Relaxed structures from a DFT study of Si on B's site in free-standing monolayer h-BN

They can include metastable forms and reference structures, such as a clean host or a free molecule. Learned potentials proposed many of the starting structures, and made any amorphous part.

A slab (B143N144Si, charge -1), relaxed in r2SCAN+rVV10:
288
Lattice="29.9931 0 0 -14.9966 25.9748 0 0 0 16" pbc="T T F"
B 1.25 15.152 7.05
N -1.25 16.595 7.045
N 1.25 16.595 7.044
N 3.749 16.595 7.048
B -2.5 17.317 7.047
B 0 17.317 7.043
B 2.5 17.317 7.046
N -2.499 18.76 7.047
N 0 18.76 7.043
N 2.499 18.76 7.046
B -1.25 19.481 7.046
B 1.25 19.481 7.045
N -1.25 20.924 7.048
N 1.25 20.924 7.048
B 9.994 -0.001 7.135
B 12.495 -0.001 7.088
B 14.997 -0.001 7.074
B 17.498 -0.001 7.089
B 19.999 -0.001 7.135
N 9.995 1.442 7.147
N 12.496 1.443 7.097
N 14.997 1.443 7.082
N 17.497 1.443 7.098
N 19.998 1.442 7.148
B 11.243 2.163 7.122
B 13.745 2.163 7.09
B 16.248 2.163 7.091
B 18.75 2.163 7.123
N 11.246 3.607 7.125
N 13.746 3.607 7.094
N 16.247 3.607 7.094
N 18.747 3.607 7.126
B 12.495 4.327 7.106
B 14.997 4.328 7.092
B 17.498 4.327 7.108
N 9.996 5.771 7.139
N 12.496 5.771 7.103
N 14.997 5.772 7.091
N 17.497 5.771 7.104
N 19.997 5.771 7.142
B 11.244 6.492 7.113
B 13.746 6.493 7.093
B 16.247 6.493 7.094
B 18.749 6.492 7.116
N 8.746 7.936 7.127
N 11.246 7.936 7.101
N 13.746 7.936 7.087
N 16.247 7.936 7.089
N 18.747 7.936 7.105
N 21.247 7.936 7.132
B 4.996 8.656 7.148
B 7.495 8.656 7.127
B 9.995 8.657 7.105
B 12.496 8.658 7.09
B 14.997 8.658 7.085
B 17.497 8.658 7.093
B 19.998 8.657 7.11
B 22.498 8.656 7.132
N -4.998 10.101 7.115
N -2.499 10.102 7.12
N 0 10.102 7.12
N 2.499 10.102 7.117
N 4.998 10.101 7.111
N 7.497 10.101 7.1
N 9.997 10.101 7.09
N 12.497 10.102 7.084
N 14.997 10.102 7.083
N 17.496 10.102 7.087
N 19.996 10.101 7.096
N 22.496 10.101 7.106
B -6.247 10.822 7.1
B -3.748 10.821 7.104
B -1.249 10.821 7.105
B 1.249 10.821 7.103
B 3.748 10.821 7.1
B 6.247 10.822 7.094
B 8.746 10.822 7.088
B 11.246 10.823 7.085
B 13.746 10.824 7.085
B 16.247 10.824 7.086
B 18.747 10.823 7.089
B 21.247 10.822 7.094
N -6.248 12.266 7.08
N -3.749 12.266 7.078
N -1.25 12.266 7.078
N 1.25 12.266 7.076
N 3.749 12.266 7.075
N 6.248 12.266 7.074
N 8.747 12.266 7.077
N 11.247 12.267 7.083
N 13.747 12.267 7.09
N 16.246 12.267 7.092
N 18.746 12.267 7.088
N 21.246 12.266 7.083
B -7.498 12.988 7.077
B -4.998 12.987 7.072
B -2.499 12.987 7.07
B 0 12.986 7.068
B 2.499 12.987 7.067
B 4.998 12.987 7.068
B 7.498 12.988 7.072
B 9.997 12.989 7.081
B 12.497 12.99 7.092
B 14.997 12.991 7.1
B 17.496 12.99 7.096
B 19.996 12.989 7.086
N -7.498 14.431 7.072
N -4.998 14.431 7.061
N -2.499 14.431 7.056
N 0 14.431 7.054
N 2.499 14.431 7.053
N 4.998 14.431 7.057
N 7.498 14.431 7.066
N 9.998 14.432 7.085
N 12.497 14.432 7.107
N 14.997 14.433 7.12
N 17.496 14.432 7.111
N 19.995 14.432 7.091
B -8.748 15.154 7.085
B -6.249 15.153 7.065
B -3.749 15.152 7.055
B -1.25 15.152 7.051
B 3.749 15.152 7.052
B 6.249 15.153 7.061
B 8.748 15.154 7.079
B 11.248 15.156 7.106
B 13.747 15.158 7.131
B 16.246 15.157 7.133
B 18.745 15.156 7.111
N -8.748 16.596 7.094
N -6.248 16.595 7.066
N -3.749 16.595 7.051
N 6.248 16.595 7.061
N 8.748 16.596 7.088
N 11.248 16.597 7.13
N 18.745 16.597 7.134
B -9.999 17.32 7.126
B -7.499 17.318 7.084
B -4.999 17.317 7.059
B 4.999 17.317 7.056
B 7.499 17.319 7.079
B 9.999 17.321 7.121
N -7.498 18.76 7.096
N -4.998 18.76 7.063
N 4.998 18.76 7.06
N 7.498 18.76 7.091
N 9.997 18.76 7.147
B -8.75 19.484 7.134
B -6.25 19.482 7.084
B -3.75 19.482 7.057
B 3.75 19.482 7.055
B 6.25 19.483 7.081
B 8.75 19.484 7.13
N -6.248 20.924 7.097
N -3.749 20.924 7.063
N 3.749 20.924 7.062
N 6.248 20.924 7.095
B -7.501 21.647 7.138
B -5.001 21.646 7.085
B -2.5 21.646 7.058
B 0 21.646 7.05
B 2.5 21.646 7.058
B 5.001 21.646 7.084
B 7.501 21.647 7.136
N -4.999 23.088 7.098
N -2.5 23.088 7.066
N 0 23.088 7.056
N 2.5 23.088 7.066
N 4.999 23.088 7.098
B -6.252 23.81 7.139
B -3.751 23.81 7.087
B -1.25 23.81 7.064
B 1.25 23.81 7.064
B 3.751 23.81 7.087
B 6.252 23.81 7.138
N -3.75 25.253 7.099
N -1.25 25.253 7.072
N 1.25 25.253 7.072
N 3.75 25.253 7.099
B 7.493 -0.002 7.224
B 22.5 -0.002 7.224
N 7.495 1.442 7.243
N 22.498 1.442 7.244
B 8.741 2.162 7.193
B 21.252 2.162 7.195
N 8.746 3.606 7.191
N 21.248 3.606 7.194
B 7.491 4.325 7.228
B 9.993 4.327 7.151
B 20 4.327 7.153
B 22.502 4.325 7.231
N 7.496 5.771 7.195
N 22.497 5.771 7.199
B -3.745 6.49 7.245
B 3.745 6.49 7.242
B 6.243 6.489 7.202
B 8.743 6.491 7.153
B 21.25 6.491 7.157
B 23.75 6.489 7.206
N -3.748 7.937 7.182
N -1.249 7.938 7.19
N 1.249 7.938 7.189
N 3.748 7.937 7.179
N 6.247 7.935 7.156
N 23.746 7.935 7.161
B -4.996 8.656 7.152
B -2.498 8.656 7.163
B 0 8.656 7.166
B 2.498 8.656 7.161
N 13.747 16.598 7.169
N 16.246 16.598 7.171
B 12.498 17.324 7.173
B 14.997 17.325 7.204
B 17.495 17.324 7.176
N -9.997 18.76 7.151
N 12.498 18.762 7.223
N 17.495 18.762 7.226
B -11.249 19.486 7.212
B 11.249 19.486 7.209
N -8.747 20.924 7.159
N 8.747 20.924 7.156
B -10 21.649 7.231
B 10 21.649 7.229
N -7.498 23.088 7.162
N 7.498 23.088 7.161
B -8.752 23.811 7.235
B 8.752 23.811 7.234
N -6.249 25.253 7.16
N 6.249 25.253 7.16
B 6.238 2.16 7.321
B 23.755 2.16 7.323
N 6.247 3.606 7.299
N 23.746 3.606 7.302
B 4.99 4.322 7.328
B 25.003 4.322 7.331
N -2.5 5.775 7.294
N 0 5.776 7.309
N 2.5 5.775 7.292
N 4.997 5.77 7.255
N 24.996 5.77 7.258
B -1.248 6.49 7.263
B 1.248 6.49 7.262
N 14.997 18.762 7.273
B 13.748 19.492 7.299
B 16.245 19.492 7.3
N -11.245 20.923 7.26
N 11.246 20.923 7.258
N -9.995 23.087 7.278
N 9.995 23.087 7.277
N -8.746 25.252 7.27
N 8.746 25.252 7.27
N 4.998 1.442 7.422
N 24.995 1.442 7.423
N 3.748 3.607 7.43
N 26.245 3.607 7.432
B -2.495 4.327 7.406
B 0 4.328 7.439
B 2.495 4.327 7.405
N 13.747 20.925 7.402
N 16.246 20.925 7.402
B -12.497 21.65 7.375
B 12.497 21.65 7.374
B -11.249 23.811 7.412
B 11.249 23.811 7.412
B -10.001 25.972 7.388
B 10.001 25.972 7.388
B 3.735 2.156 7.537
B 26.258 2.156 7.538
N -1.254 3.621 7.498
N 1.254 3.621 7.497
B 14.997 21.662 7.515
N -12.488 23.078 7.47
N 12.488 23.078 7.469
N -11.234 25.25 7.478
N 11.234 25.25 7.478
N 2.506 1.445 7.745
N 27.487 1.445 7.745
N 14.997 23.08 7.727
B -13.724 23.81 7.742
B 13.724 23.81 7.742
B -1.237 2.183 7.762
B 1.237 2.183 7.761
B -12.486 25.953 7.75
B 12.486 25.953 7.751
N 0 1.547 8.026
N -13.655 25.198 8.014
N 13.655 25.198 8.014
Si 14.997 25.968 8.957
